Relaxed surfaces of InAlO3 (Pna21)

Miller indices refer to the conventional cell with roughly a = 5.2 Å, b = 8.8 Å, c = 9.4 Å. A slab's termination, or an adsorbate's site, needn't be the most stable one. Unless it was free, the lattice is the bulk crystal's, which may come from another functional.

A (120) slab (24 Al, 24 In and 72 O atoms), relaxed in r2SCAN with the first 56 atoms held:
120
Lattice="9.6608 0 0 0 13.739 0 0 0 26.0679" pbc="T T F"
O 8.567 7.184 10.902
O 1.218 12.021 10.921
Al 7.522 2.672 11.048
O 6.213 11.736 11.035
Al 1.982 5.547 11.223
O 3.74 5.549 11.186
O 1.394 0.885 11.302
Al 2.691 9.83 11.299
O 6.224 1.034 11.364
Al 7.522 5.829 11.368
Al 6.812 10.112 11.444
O 8.571 10.109 11.481
O 1.382 3.923 11.632
Al 2.691 12.987 11.618
O 6.049 3.638 11.746
O 3.737 8.475 11.765
Al 6.812 13.17 11.877
O 8.571 13.206 11.87
O 3.405 11.33 12.096
O 6.049 6.655 12.227
In 9.594 8.231 12.375
O 8.567 2.4 12.455
O 1.382 6.581 12.525
In 0.073 11.488 12.661
In 4.764 1.83 12.782
O 3.405 0.246 12.992
In 4.903 5.006 12.997
O 1.394 9.746 12.964
In 0.073 0.828 13.071
O 8.236 5.588 13.076
O 6.224 9.828 13.103
In 9.594 4.004 13.286
In 4.903 8.085 13.407
O 6.213 12.992 13.543
O 3.737 3.435 13.613
In 4.764 11.342 13.693
O 1.218 12.918 13.841
O 8.236 8.244 13.972
Al 1.982 6.403 14.191
O 3.74 6.368 14.198
O 1.218 2.197 14.322
O 8.567 11.099 14.303
O 6.213 1.912 14.436
Al 7.522 6.586 14.45
Al 1.982 9.462 14.624
O 3.74 9.464 14.587
Al 2.691 0.005 14.7
O 1.394 4.8 14.704
Al 6.812 0.287 14.845
O 6.224 4.949 14.765
Al 7.522 9.744 14.769
O 8.571 0.285 14.882
Al 2.691 3.163 15.019
O 1.382 7.837 15.033
O 6.049 7.552 15.147
O 3.737 12.389 15.166
O 7.586 0.587 7.224
O 8.101 3.6 7.491
O 6.45 7.994 7.578
O 6.746 11.045 7.909
Al 7.359 2.132 7.983
Al 7.29 12.773 7.958
O 8.697 6.214 8.122
Al 7.024 6.495 8.112
Al 7.13 9.41 8.318
O 8.903 9.277 8.464
O 5.687 13.194 8.586
O 5.685 2.674 8.66
In 9.462 4.267 8.845
O 8.885 12.521 8.854
O 0.994 2.483 9.217
In 0.183 7.545 9.266
O 5.856 6.021 9.367
In 4.791 11.542 9.408
In 4.841 1.006 9.586
O 8.022 1.748 9.647
O 1.322 5.8 9.598
O 3.673 9.872 9.661
In 0.036 10.751 9.683
In 9.64 0.47 9.767
In 4.929 4.163 9.97
O 6.409 9.16 10.024
O 3.564 13.222 10.115
In 4.828 7.79 10.167
O 8.076 4.369 10.505
O 1.221 9.056 10.453
O 3.67 2.508 10.63
Al 1.901 2.51 10.711
Al 6.731 3.324 15.357
O 8.501 3.326 15.438
O 3.245 1.465 15.563
O 6.052 10.518 15.615
In 9.659 11.784 15.901
O 8.394 6.351 15.953
O 1.579 10.413 16.044
In 0.098 1.671 16.098
In 4.81 5.365 16.301
O 3.192 4.086 16.421
In 4.866 8.823 16.385
O 8.503 9.702 16.407
O 6.152 0.034 16.47
In 0.011 4.829 16.482
In 9.622 8.031 16.66
O 1.025 13.552 16.701
In 5.014 12.029 16.802
O 5.825 3.351 16.851
In 4.631 1.567 17.223
O 4.054 7.053 17.214
O 0.855 3.16 17.408
O 0.857 6.38 17.482
O 4.073 10.297 17.604
Al 2.3 10.164 17.75
O 3.867 13.359 17.946
Al 2.194 13.078 17.956
Al 2.529 3.702 18.085
Al 2.46 6.801 18.11
O 1.916 8.528 18.159
O 1.619 11.579 18.49
O 3.271 2.234 18.577
O 2.756 5.248 18.844
